Relaxed structures from a DFT study of the bcc W(110) / fcc Ir(111) junction

They can include metastable forms and reference structures, such as a clean host or a free molecule. Learned potentials proposed many of the starting structures, and made any amorphous part.

The stack (Ir75W70), relaxed in r2SCAN under constraints:
145
Lattice="8.1949 0 0 1.442 11.9238 0 0 0 34" pbc="T T F"
W 1.515 0.426 6.5
W 4.545 1.278 6.5
W 7.574 2.129 6.5
W 2.409 2.981 6.5
W 5.439 3.833 6.5
W 8.469 4.684 6.5
W 3.304 5.536 6.5
W 6.333 6.388 6.5
W 1.168 7.239 6.5
W 4.198 8.091 6.5
W 7.228 8.943 6.5
W 2.063 9.795 6.5
W 5.092 10.646 6.5
W 8.122 11.498 6.5
W 0 0 8.757
W 3.03 0.852 8.757
W 6.059 1.703 8.757
W 0.894 2.555 8.757
W 3.924 3.407 8.757
W 6.954 4.259 8.757
W 1.789 5.11 8.757
W 4.818 5.962 8.757
W 7.848 6.814 8.757
W 2.683 7.665 8.757
W 5.713 8.517 8.757
W 8.743 9.369 8.757
W 3.577 10.22 8.757
W 6.607 11.072 8.757
W 1.523 0.431 11.015
W 4.549 1.274 11.019
W 7.575 2.126 11.023
W 2.407 2.985 11.022
W 5.432 3.829 11.017
W 8.461 4.681 11.014
W 3.296 5.538 11.018
W 6.328 6.386 11.012
W 1.163 7.237 11.008
W 4.197 8.091 11.014
W 7.228 8.942 11.012
W 2.068 9.798 11.007
W 5.098 10.645 11.017
W 8.126 11.496 11.018
W 3.06 0.856 13.273
W 6.056 1.691 13.271
W 0.895 2.561 13.278
W 3.915 3.404 13.27
W 6.919 4.252 13.26
W 1.755 5.126 13.273
W 4.789 5.957 13.261
W 7.824 6.809 13.259
W 2.67 7.691 13.255
W 5.712 8.507 13.266
W 8.758 9.361 13.254
W 3.604 10.233 13.263
W 6.632 11.058 13.274
W 1.479 11.917 13.262
W 1.673 0.521 15.541
W 7.565 2.08 15.481
W 2.418 3.092 15.545
W 8.312 4.655 15.531
W 3.234 5.61 15.485
W 6.263 6.383 15.532
W 1.115 7.259 15.524
W 4.158 8.074 15.532
W 7.262 8.923 15.523
W 2.147 9.846 15.523
W 8.222 11.452 15.501
W 4.593 1.183 15.597
W 5.337 3.806 15.57
W 5.129 10.559 15.566
Ir 7.699 7.089 17.699
Ir 8.973 9.446 17.693
Ir 3.612 9.53 17.75
Ir 3.481 0.008 17.799
Ir 3.653 4.647 17.813
Ir 6.371 4.744 17.778
Ir 2.345 7.09 17.766
Ir 5.013 7.062 17.819
Ir 6.291 9.507 17.844
Ir 2.086 11.818 17.762
Ir 6.17 0.023 17.883
Ir 2.118 2.254 17.896
Ir 4.946 2.388 17.879
Ir 7.657 2.398 17.937
Ir 0.977 4.701 17.858
Ir 6.317 7.902 20.039
Ir 9.066 7.907 20.019
Ir 2.218 10.28 20.042
Ir 7.675 10.294 20.036
Ir 2.141 0.712 20.093
Ir 7.609 0.747 20.072
Ir 4.868 0.753 20.116
Ir 0.847 3.15 20.098
Ir 3.555 3.106 20.081
Ir 6.304 3.146 20.118
Ir 4.965 5.511 20.062
Ir 7.718 5.529 20.051
Ir 2.254 5.551 20.069
Ir 3.59 7.932 20.061
Ir 4.937 10.303 20.085
Ir 0.797 1.547 22.286
Ir 3.52 1.546 22.295
Ir 6.265 1.551 22.293
Ir 2.203 3.944 22.285
Ir 4.924 3.936 22.287
Ir 7.665 3.947 22.289
Ir 0.859 6.329 22.268
Ir 3.598 6.328 22.274
Ir 6.321 6.32 22.269
Ir 2.219 8.703 22.267
Ir 4.965 8.706 22.273
Ir 7.691 8.7 22.257
Ir 3.58 11.075 22.288
Ir 6.33 11.084 22.284
Ir 9.052 11.08 22.271
Ir 2.178 2.347 24.464
Ir 4.91 2.347 24.464
Ir 7.642 2.347 24.464
Ir 0.828 4.732 24.464
Ir 3.559 4.732 24.464
Ir 6.291 4.732 24.464
Ir 2.209 7.117 24.464
Ir 4.94 7.117 24.464
Ir 7.672 7.117 24.464
Ir 3.59 9.502 24.464
Ir 6.321 9.502 24.464
Ir 9.053 9.502 24.464
Ir 2.239 11.886 24.464
Ir 4.971 11.886 24.464
Ir 7.702 11.886 24.464
Ir 2.166 0.761 26.674
Ir 4.897 0.761 26.674
Ir 7.629 0.761 26.674
Ir 0.815 3.146 26.674
Ir 3.547 3.146 26.674
Ir 6.278 3.146 26.674
Ir 2.196 5.53 26.674
Ir 4.928 5.53 26.674
Ir 7.659 5.53 26.674
Ir 3.577 7.915 26.674
Ir 6.309 7.915 26.674
Ir 9.04 7.915 26.674
Ir 2.227 10.3 26.674
Ir 4.958 10.3 26.674
Ir 7.69 10.3 26.674

The stack (Ir75W70), relaxed in r2SCAN under constraints:
145
Lattice="8.1949 0 0 1.442 11.9238 0 0 0 34" pbc="T T F"
W 1.515 0.426 6.5
W 4.545 1.278 6.5
W 7.574 2.129 6.5
W 2.409 2.981 6.5
W 5.439 3.833 6.5
W 8.469 4.684 6.5
W 3.304 5.536 6.5
W 6.333 6.388 6.5
W 1.168 7.239 6.5
W 4.198 8.091 6.5
W 7.228 8.943 6.5
W 2.063 9.795 6.5
W 5.092 10.646 6.5
W 8.122 11.498 6.5
W 0 0 8.757
W 3.03 0.852 8.757
W 6.059 1.703 8.757
W 0.894 2.555 8.757
W 3.924 3.407 8.757
W 6.954 4.259 8.757
W 1.789 5.11 8.757
W 4.818 5.962 8.757
W 7.848 6.814 8.757
W 2.683 7.665 8.757
W 5.713 8.517 8.757
W 8.743 9.369 8.757
W 3.577 10.22 8.757
W 6.607 11.072 8.757
W 1.516 0.422 11.023
W 4.544 1.28 11.024
W 7.57 2.133 11.021
W 2.401 2.975 11.016
W 5.434 3.832 11.018
W 8.462 4.685 11.017
W 3.298 5.531 11.007
W 6.332 6.388 11.011
W 1.168 7.239 11.012
W 4.202 8.093 11.008
W 7.232 8.945 11.01
W 2.069 9.794 11.017
W 5.099 10.65 11.015
W 8.128 11.503 11.018
W 0.01 0.005 13.271
W 3.028 0.844 13.281
W 6.06 1.716 13.28
W 0.863 2.55 13.276
W 3.887 3.408 13.264
W 6.928 4.273 13.277
W 1.76 5.097 13.26
W 4.802 5.965 13.253
W 7.848 6.825 13.264
W 2.693 7.639 13.251
W 5.736 8.52 13.256
W 8.771 9.376 13.257
W 3.608 10.205 13.272
W 6.64 11.079 13.261
W 4.54 1.31 15.5
W 2.259 2.888 15.544
W 5.331 3.872 15.515
W 3.216 5.485 15.518
W 6.299 6.411 15.521
W 1.204 7.259 15.529
W 4.242 8.062 15.517
W 7.301 8.957 15.524
W 2.125 9.718 15.487
W 5.233 10.655 15.535
W 1.511 0.312 15.563
W 7.531 2.237 15.598
W 8.435 4.781 15.566
W 8.225 11.539 15.563
Ir 3.31 3.559 17.739
Ir 1.776 5.835 17.74
Ir 4.603 5.933 17.665
Ir 5.865 8.291 17.671
Ir 0.467 3.431 17.79
Ir 7.294 5.883 17.836
Ir 3.036 8.285 17.758
Ir 8.561 8.322 17.8
Ir 7.191 10.633 17.758
Ir 1.728 10.731 17.79
Ir 7.183 1.058 17.874
Ir 1.833 1.199 17.894
Ir 5.982 3.444 17.892
Ir 4.407 10.686 17.868
Ir 4.487 1.075 17.967
Ir 3.168 5.102 20.042
Ir 5.906 5.104 20.038
Ir 4.503 7.472 20.017
Ir 7.254 7.492 20.038
Ir 3.087 0.303 20.114
Ir 5.837 0.295 20.132
Ir 0.383 0.351 20.085
Ir 4.53 2.727 20.089
Ir 7.288 2.696 20.127
Ir 1.81 2.758 20.1
Ir 8.647 5.069 20.09
Ir 1.786 7.437 20.067
Ir 3.109 9.817 20.074
Ir 5.849 9.842 20.052
Ir 8.601 9.871 20.062
Ir 1.756 1.116 22.297
Ir 4.479 1.115 22.304
Ir 7.214 1.113 22.302
Ir 3.154 3.505 22.29
Ir 5.872 3.508 22.297
Ir 8.605 3.504 22.309
Ir 1.792 5.882 22.293
Ir 4.528 5.888 22.266
Ir 7.251 5.889 22.279
Ir 3.164 8.261 22.284
Ir 5.895 8.264 22.267
Ir 8.627 8.268 22.277
Ir 4.534 10.644 22.291
Ir 7.267 10.644 22.286
Ir 1.809 10.653 22.28
Ir 0.39 1.912 24.467
Ir 3.122 1.912 24.467
Ir 5.853 1.912 24.467
Ir 1.771 4.297 24.467
Ir 4.503 4.297 24.467
Ir 7.234 4.297 24.467
Ir 3.152 6.681 24.467
Ir 5.884 6.681 24.467
Ir 8.615 6.681 24.467
Ir 1.801 9.066 24.467
Ir 4.533 9.066 24.467
Ir 7.265 9.066 24.467
Ir 3.182 11.451 24.467
Ir 5.914 11.451 24.467
Ir 8.646 11.451 24.467
Ir 0.377 0.325 26.677
Ir 3.109 0.325 26.677
Ir 5.84 0.325 26.677
Ir 1.758 2.71 26.677
Ir 4.49 2.71 26.677
Ir 7.221 2.71 26.677
Ir 3.139 5.095 26.677
Ir 5.871 5.095 26.677
Ir 8.602 5.095 26.677
Ir 1.789 7.48 26.677
Ir 4.52 7.48 26.677
Ir 7.252 7.48 26.677
Ir 3.17 9.864 26.677
Ir 5.901 9.864 26.677
Ir 8.633 9.864 26.677

The stack (Ir74W70), relaxed in r2SCAN under constraints:
144
Lattice="8.1949 0 0 1.442 11.9238 0 0 0 34" pbc="T T F"
W 1.515 0.426 6.5
W 4.545 1.278 6.5
W 7.574 2.129 6.5
W 2.409 2.981 6.5
W 5.439 3.833 6.5
W 8.469 4.684 6.5
W 3.304 5.536 6.5
W 6.333 6.388 6.5
W 1.168 7.239 6.5
W 4.198 8.091 6.5
W 7.228 8.943 6.5
W 2.063 9.795 6.5
W 5.092 10.646 6.5
W 8.122 11.498 6.5
W 0 0 8.757
W 3.03 0.852 8.757
W 6.059 1.703 8.757
W 0.894 2.555 8.757
W 3.924 3.407 8.757
W 6.954 4.259 8.757
W 1.789 5.11 8.757
W 4.818 5.962 8.757
W 7.848 6.814 8.757
W 2.683 7.665 8.757
W 5.713 8.517 8.757
W 8.743 9.369 8.757
W 3.577 10.22 8.757
W 6.607 11.072 8.757
W 1.515 0.426 11.026
W 4.539 1.278 11.019
W 7.576 2.124 11.017
W 2.408 2.979 11.022
W 5.433 3.83 11.012
W 8.471 4.677 11.012
W 3.303 5.537 11.015
W 6.331 6.386 11.007
W 1.173 7.236 11.012
W 4.198 8.097 11.015
W 7.23 8.943 11.01
W 2.066 9.795 11.019
W 5.09 10.652 11.02
W 8.125 11.496 11.017
W 6.948 4.235 13.241
W 7.851 6.786 13.236
W 3.016 0.857 13.297
W 6.057 1.686 13.252
W 0.898 2.544 13.3
W 3.91 3.414 13.273
W 1.798 5.102 13.276
W 4.815 5.967 13.261
W 2.699 7.659 13.278
W 5.719 8.516 13.256
W 8.757 9.344 13.252
W 3.585 10.223 13.295
W 6.611 11.062 13.257
W 1.456 11.914 13.283
W 4.539 1.268 15.509
W 7.524 2.066 15.543
W 5.412 3.813 15.495
W 8.417 4.604 15.5
W 6.336 6.33 15.491
W 1.136 7.141 15.496
W 7.251 8.848 15.482
W 2.066 9.721 15.539
W 8.149 11.404 15.491
W 2.438 3.086 15.615
W 3.368 5.645 15.604
W 4.283 8.147 15.589
W 5.137 10.66 15.569
W 1.515 0.453 15.652
Ir 1.6 5.24 17.547
Ir 2.558 7.853 17.506
Ir 3.449 10.581 17.549
Ir 5.814 2.22 17.626
Ir 6.826 4.64 17.614
Ir 7.747 7.161 17.627
Ir 8.579 9.685 17.614
Ir 6.659 11.661 17.61
Ir 3.088 1.466 17.662
Ir 0.728 2.67 17.651
Ir 4.024 4.158 17.736
Ir 5.882 9.214 17.689
Ir 7.801 0.299 17.764
Ir 5.034 6.682 17.758
Ir 1.09 1.092 19.889
Ir 2.428 3.437 19.859
Ir 6.511 1.031 19.988
Ir 5.225 3.463 20.007
Ir 7.901 3.481 19.977
Ir 3.778 5.817 19.954
Ir 1.081 5.888 20.006
Ir 6.584 5.888 19.965
Ir 2.468 8.249 20.04
Ir 5.148 8.2 20.02
Ir 7.955 8.276 20.014
Ir 6.528 10.551 20.018
Ir 9.342 10.644 20.004
Ir 3.833 1.049 20.071
Ir 3.859 10.604 20.068
Ir 2.433 1.87 22.18
Ir 5.173 1.888 22.206
Ir 7.902 1.869 22.174
Ir 3.805 4.248 22.181
Ir 1.087 4.253 22.166
Ir 6.551 4.273 22.193
Ir 2.463 6.641 22.183
Ir 5.186 6.621 22.205
Ir 7.921 6.651 22.211
Ir 1.104 9.035 22.212
Ir 3.842 9.024 22.216
Ir 6.57 9.006 22.218
Ir 2.498 11.418 22.201
Ir 5.234 11.406 22.222
Ir 7.958 11.405 22.199
Ir 2.419 0.285 24.383
Ir 5.15 0.285 24.383
Ir 7.882 0.285 24.383
Ir 1.068 2.67 24.383
Ir 3.8 2.67 24.383
Ir 6.531 2.67 24.383
Ir 2.449 5.055 24.383
Ir 5.181 5.055 24.383
Ir 7.912 5.055 24.383
Ir 1.099 7.439 24.383
Ir 3.83 7.439 24.383
Ir 6.562 7.439 24.383
Ir 2.48 9.824 24.383
Ir 5.211 9.824 24.383
Ir 7.943 9.824 24.383
Ir 1.055 1.083 26.593
Ir 3.787 1.083 26.593
Ir 6.518 1.083 26.593
Ir 2.436 3.468 26.593
Ir 5.168 3.468 26.593
Ir 7.9 3.468 26.593
Ir 1.086 5.853 26.593
Ir 3.817 5.853 26.593
Ir 6.549 5.853 26.593
Ir 2.467 8.237 26.593
Ir 5.198 8.237 26.593
Ir 7.93 8.237 26.593
Ir 3.848 10.622 26.593
Ir 6.579 10.622 26.593
Ir 9.311 10.622 26.593

The stack (Ir73W70), relaxed in r2SCAN under constraints:
143
Lattice="8.1949 0 0 1.442 11.9238 0 0 0 34" pbc="T T F"
W 1.515 0.426 6.5
W 4.545 1.278 6.5
W 7.574 2.129 6.5
W 2.409 2.981 6.5
W 5.439 3.833 6.5
W 8.469 4.684 6.5
W 3.304 5.536 6.5
W 6.333 6.388 6.5
W 1.168 7.239 6.5
W 4.198 8.091 6.5
W 7.228 8.943 6.5
W 2.063 9.795 6.5
W 5.092 10.646 6.5
W 8.122 11.498 6.5
W 0 0 8.757
W 3.03 0.852 8.757
W 6.059 1.703 8.757
W 0.894 2.555 8.757
W 3.924 3.407 8.757
W 6.954 4.259 8.757
W 1.789 5.11 8.757
W 4.818 5.962 8.757
W 7.848 6.814 8.757
W 2.683 7.665 8.757
W 5.713 8.517 8.757
W 8.743 9.369 8.757
W 3.577 10.22 8.757
W 6.607 11.072 8.757
W 1.513 0.429 11.011
W 4.544 1.276 11.013
W 7.573 2.131 11.013
W 2.409 2.989 11.013
W 5.439 3.831 11.014
W 8.468 4.69 11.018
W 3.305 5.538 11.019
W 6.336 6.382 11.02
W 1.166 7.246 11.022
W 4.2 8.086 11.018
W 7.226 8.939 11.022
W 2.062 9.794 11.018
W 5.09 10.642 11.011
W 8.122 11.492 11.014
W 3.021 0.858 13.248
W 0.892 2.581 13.249
W 8.191 0.006 13.253
W 6.046 1.702 13.267
W 3.93 3.407 13.262
W 6.955 4.251 13.29
W 1.797 5.131 13.288
W 4.828 5.952 13.269
W 7.851 6.811 13.28
W 2.691 7.67 13.264
W 5.72 8.514 13.263
W 8.738 9.378 13.326
W 3.562 10.22 13.257
W 6.594 11.065 13.259
W 1.482 0.478 15.482
W 7.587 2.153 15.501
W 2.428 3.023 15.482
W 6.373 6.338 15.511
W 1.141 7.314 15.502
W 4.199 8.085 15.51
W 5.061 10.647 15.492
W 8.125 11.507 15.473
W 4.495 1.217 15.571
W 5.384 3.77 15.57
W 8.515 4.688 15.628
W 3.355 5.564 15.572
W 7.134 8.967 15.637
W 2.104 9.845 15.614
Ir 6.161 1.808 17.559
Ir 0.996 2.305 17.628
Ir 6.756 4.379 17.62
Ir 2.668 7.361 17.567
Ir 8.751 9.164 17.587
Ir 6.67 11.147 17.569
Ir 3.696 2.573 17.718
Ir 2.129 4.722 17.659
Ir 5.206 6.643 17.725
Ir 8.155 6.577 17.69
Ir 4.664 9.308 17.714
Ir 9.508 11.743 17.665
Ir 4.072 11.911 17.715
Ir 5.197 3.252 19.814
Ir 3.772 5.629 19.837
Ir 1.053 0.84 19.904
Ir 6.518 0.775 19.926
Ir 3.81 0.892 19.912
Ir 2.384 3.244 19.911
Ir 7.879 3.241 19.894
Ir 6.541 5.671 19.905
Ir 7.957 8.03 19.945
Ir 9.328 10.392 19.939
Ir 1.077 5.642 19.959
Ir 5.208 8.03 19.975
Ir 2.47 8.067 20.007
Ir 3.843 10.408 19.951
Ir 6.583 10.35 19.991
Ir 2.43 1.638 22.125
Ir 5.168 1.647 22.117
Ir 7.877 1.635 22.121
Ir 1.049 4.022 22.124
Ir 3.802 4.022 22.093
Ir 6.521 4.027 22.118
Ir 2.454 6.413 22.124
Ir 5.169 6.39 22.135
Ir 7.899 6.4 22.148
Ir 2.478 11.185 22.149
Ir 5.213 11.179 22.132
Ir 1.092 8.791 22.162
Ir 3.84 8.793 22.156
Ir 6.571 8.775 22.152
Ir 7.943 11.163 22.151
Ir 2.404 0.052 24.32
Ir 5.136 0.052 24.32
Ir 7.868 0.052 24.32
Ir 1.054 2.437 24.32
Ir 3.785 2.437 24.32
Ir 6.517 2.437 24.32
Ir 2.435 4.822 24.32
Ir 5.167 4.822 24.32
Ir 7.898 4.822 24.32
Ir 1.084 7.207 24.32
Ir 3.816 7.207 24.32
Ir 6.548 7.207 24.32
Ir 2.465 9.591 24.32
Ir 5.197 9.591 24.32
Ir 7.929 9.591 24.32
Ir 1.041 0.851 26.53
Ir 3.773 0.851 26.53
Ir 6.504 0.851 26.53
Ir 2.422 3.235 26.53
Ir 5.154 3.235 26.53
Ir 7.885 3.235 26.53
Ir 1.072 5.62 26.53
Ir 3.803 5.62 26.53
Ir 6.535 5.62 26.53
Ir 2.453 8.005 26.53
Ir 5.184 8.005 26.53
Ir 7.916 8.005 26.53
Ir 3.834 10.39 26.53
Ir 6.565 10.39 26.53
Ir 9.297 10.39 26.53

The stack (Ir75W69), relaxed in r2SCAN under constraints:
144
Lattice="8.1949 0 0 1.442 11.9238 0 0 0 34" pbc="T T F"
W 1.515 0.426 6.5
W 4.545 1.278 6.5
W 7.574 2.129 6.5
W 2.409 2.981 6.5
W 5.439 3.833 6.5
W 8.469 4.684 6.5
W 3.304 5.536 6.5
W 6.333 6.388 6.5
W 1.168 7.239 6.5
W 4.198 8.091 6.5
W 7.228 8.943 6.5
W 2.063 9.795 6.5
W 5.092 10.646 6.5
W 8.122 11.498 6.5
W 0 0 8.757
W 3.03 0.852 8.757
W 6.059 1.703 8.757
W 0.894 2.555 8.757
W 3.924 3.407 8.757
W 6.954 4.259 8.757
W 1.789 5.11 8.757
W 4.818 5.962 8.757
W 7.848 6.814 8.757
W 2.683 7.665 8.757
W 5.713 8.517 8.757
W 8.743 9.369 8.757
W 3.577 10.22 8.757
W 6.607 11.072 8.757
W 1.523 0.425 11.014
W 4.556 1.281 11.012
W 7.583 2.126 11.033
W 2.409 2.98 11.022
W 5.431 3.834 11.031
W 8.457 4.681 11.011
W 3.294 5.536 11.009
W 6.321 6.388 11.016
W 1.163 7.237 11.012
W 4.194 8.094 11.008
W 7.228 8.944 11.017
W 2.066 9.795 11.011
W 5.1 10.651 11.013
W 8.134 11.498 11.02
W 1.754 5.085 13.244
W 3.068 0.878 13.25
W 6.077 1.706 13.273
W 0.907 2.546 13.298
W 3.914 3.416 13.292
W 6.942 4.252 13.263
W 4.783 5.975 13.269
W 7.817 6.801 13.253
W 2.662 7.665 13.254
W 5.7 8.53 13.256
W 8.752 9.361 13.264
W 3.597 10.227 13.26
W 6.639 11.087 13.262
W 1.476 11.912 13.283
W 1.744 0.539 15.492
W 7.604 2.006 15.538
W 5.416 3.957 15.521
W 8.378 4.562 15.544
W 3.091 5.436 15.482
W 6.287 6.459 15.495
W 1.112 7.197 15.493
W 4.136 8.087 15.523
W 7.208 8.926 15.498
W 2.132 9.804 15.525
W 5.157 10.698 15.506
W 8.154 11.401 15.537
W 4.631 1.419 15.556
Ir 2.443 3.015 17.246
Ir 3.626 0.578 17.728
Ir 1.202 5.418 17.724
Ir 7.979 7.729 17.74
Ir 2.487 7.79 17.692
Ir 3.813 10.107 17.695
Ir 6.587 10.238 17.73
Ir 0.93 0.685 17.826
Ir 6.456 0.718 17.787
Ir 5.113 2.957 17.842
Ir 7.923 3.089 17.845
Ir 3.94 5.345 17.813
Ir 6.622 5.336 17.781
Ir 5.314 7.757 17.763
Ir 9.251 10.185 17.793
Ir 2.39 1.446 19.987
Ir 1.114 3.829 20.019
Ir 3.793 3.802 19.999
Ir 6.534 3.792 20.042
Ir 2.506 6.209 20.002
Ir 5.232 6.225 20.014
Ir 7.95 6.191 20.011
Ir 1.099 8.577 19.988
Ir 3.849 8.595 19.989
Ir 6.571 8.621 20.017
Ir 2.461 10.974 19.981
Ir 5.197 10.968 20.005
Ir 7.918 10.999 20.039
Ir 5.109 1.41 20.055
Ir 7.857 1.454 20.058
Ir 1.05 2.237 22.23
Ir 3.767 2.234 22.225
Ir 6.503 2.235 22.24
Ir 2.448 4.625 22.224
Ir 5.163 4.618 22.22
Ir 7.918 4.617 22.222
Ir 1.104 6.999 22.213
Ir 3.841 7.006 22.216
Ir 6.576 7.01 22.218
Ir 2.469 9.38 22.21
Ir 5.198 9.383 22.219
Ir 7.946 9.39 22.218
Ir 3.833 11.774 22.208
Ir 6.559 11.765 22.236
Ir 9.312 11.77 22.228
Ir 1.045 0.646 24.406
Ir 3.776 0.646 24.406
Ir 6.508 0.646 24.406
Ir 2.426 3.031 24.406
Ir 5.157 3.031 24.406
Ir 7.889 3.031 24.406
Ir 1.075 5.415 24.406
Ir 3.807 5.415 24.406
Ir 6.538 5.415 24.406
Ir 2.456 7.8 24.406
Ir 5.188 7.8 24.406
Ir 7.919 7.8 24.406
Ir 3.837 10.185 24.406
Ir 6.569 10.185 24.406
Ir 9.3 10.185 24.406
Ir 2.413 1.444 26.616
Ir 5.144 1.444 26.616
Ir 7.876 1.444 26.616
Ir 1.062 3.829 26.616
Ir 3.794 3.829 26.616
Ir 6.525 3.829 26.616
Ir 2.443 6.214 26.616
Ir 5.175 6.214 26.616
Ir 7.907 6.214 26.616
Ir 1.093 8.598 26.616
Ir 3.824 8.598 26.616
Ir 6.556 8.598 26.616
Ir 2.474 10.983 26.616
Ir 5.205 10.983 26.616
Ir 7.937 10.983 26.616

One of the parted halves (W70), relaxed in r2SCAN with the first 28 atoms held:
70
Lattice="8.1949 0 0 1.442 11.9238 0 0 0 34" pbc="T T F"
W 1.515 0.426 6.5
W 4.545 1.278 6.5
W 7.574 2.129 6.5
W 2.409 2.981 6.5
W 5.439 3.833 6.5
W 8.469 4.684 6.5
W 3.304 5.536 6.5
W 6.333 6.388 6.5
W 1.168 7.239 6.5
W 4.198 8.091 6.5
W 7.228 8.943 6.5
W 2.063 9.795 6.5
W 5.092 10.646 6.5
W 8.122 11.498 6.5
W 0 0 8.757
W 3.03 0.852 8.757
W 6.059 1.703 8.757
W 0.894 2.555 8.757
W 3.924 3.407 8.757
W 6.954 4.259 8.757
W 1.789 5.11 8.757
W 4.818 5.962 8.757
W 7.848 6.814 8.757
W 2.683 7.665 8.757
W 5.713 8.517 8.757
W 8.743 9.369 8.757
W 3.577 10.22 8.757
W 6.607 11.072 8.757
W 1.515 0.426 11.016
W 4.544 1.278 11.016
W 7.574 2.129 11.016
W 2.409 2.981 11.016
W 5.439 3.833 11.016
W 8.468 4.684 11.016
W 3.303 5.536 11.016
W 6.333 6.388 11.016
W 1.168 7.239 11.016
W 4.198 8.091 11.016
W 7.227 8.943 11.016
W 2.062 9.795 11.016
W 5.092 10.646 11.016
W 8.122 11.498 11.016
W 0 0 13.277
W 3.03 0.852 13.277
W 6.059 1.703 13.278
W 0.894 2.555 13.277
W 3.924 3.407 13.278
W 6.954 4.259 13.277
W 1.788 5.11 13.277
W 4.818 5.962 13.277
W 7.848 6.813 13.278
W 2.683 7.665 13.277
W 5.713 8.517 13.277
W 8.742 9.369 13.277
W 3.577 10.22 13.278
W 6.607 11.072 13.277
W 1.515 0.426 15.463
W 4.545 1.276 15.463
W 7.574 2.129 15.463
W 2.409 2.98 15.463
W 5.438 3.833 15.462
W 8.468 4.684 15.462
W 3.302 5.536 15.463
W 6.333 6.387 15.463
W 1.167 7.24 15.463
W 4.197 8.09 15.463
W 7.227 8.943 15.463
W 2.063 9.794 15.463
W 5.091 10.646 15.463
W 8.123 11.498 15.463

One of the parted halves (Ir75), relaxed in r2SCAN with the first 30 atoms held:
75
Lattice="8.1949 0 0 1.442 11.9238 0 0 0 34" pbc="T T F"
Ir 2.178 2.347 24.464
Ir 4.91 2.347 24.464
Ir 7.642 2.347 24.464
Ir 0.828 4.732 24.464
Ir 3.559 4.732 24.464
Ir 6.291 4.732 24.464
Ir 2.209 7.117 24.464
Ir 4.94 7.117 24.464
Ir 7.672 7.117 24.464
Ir 3.59 9.502 24.464
Ir 6.321 9.502 24.464
Ir 9.053 9.502 24.464
Ir 2.239 11.886 24.464
Ir 4.971 11.886 24.464
Ir 7.702 11.886 24.464
Ir 2.166 0.761 26.674
Ir 4.897 0.761 26.674
Ir 7.629 0.761 26.674
Ir 0.815 3.146 26.674
Ir 3.547 3.146 26.674
Ir 6.278 3.146 26.674
Ir 2.196 5.53 26.674
Ir 4.928 5.53 26.674
Ir 7.659 5.53 26.674
Ir 3.577 7.915 26.674
Ir 6.309 7.915 26.674
Ir 9.04 7.915 26.674
Ir 2.227 10.3 26.674
Ir 4.958 10.3 26.674
Ir 7.69 10.3 26.674
Ir 2.193 2.335 17.902
Ir 4.925 2.333 17.902
Ir 7.656 2.334 17.902
Ir 0.839 4.718 17.901
Ir 3.572 4.719 17.901
Ir 6.302 4.719 17.901
Ir 2.22 7.104 17.901
Ir 4.954 7.105 17.901
Ir 7.685 7.104 17.901
Ir 3.603 9.49 17.902
Ir 6.335 9.489 17.902
Ir 9.068 9.49 17.902
Ir 2.252 11.874 17.902
Ir 4.983 11.873 17.902
Ir 7.715 11.872 17.902
Ir 2.179 0.75 20.06
Ir 4.911 0.75 20.059
Ir 7.641 0.75 20.059
Ir 0.828 3.135 20.059
Ir 3.559 3.135 20.059
Ir 6.292 3.136 20.059
Ir 2.209 5.52 20.058
Ir 4.94 5.52 20.058
Ir 7.672 5.519 20.059
Ir 3.589 7.904 20.058
Ir 6.322 7.904 20.059
Ir 9.052 7.904 20.059
Ir 2.24 10.289 20.06
Ir 4.972 10.289 20.059
Ir 7.703 10.289 20.06
Ir 0.813 1.549 22.267
Ir 3.544 1.549 22.267
Ir 6.276 1.549 22.267
Ir 2.193 3.934 22.267
Ir 4.925 3.933 22.267
Ir 7.657 3.934 22.267
Ir 0.843 6.318 22.267
Ir 3.575 6.318 22.267
Ir 6.306 6.318 22.267
Ir 2.224 8.702 22.267
Ir 4.955 8.703 22.267
Ir 7.687 8.703 22.267
Ir 3.605 11.087 22.267
Ir 6.337 11.088 22.268
Ir 9.069 11.088 22.267
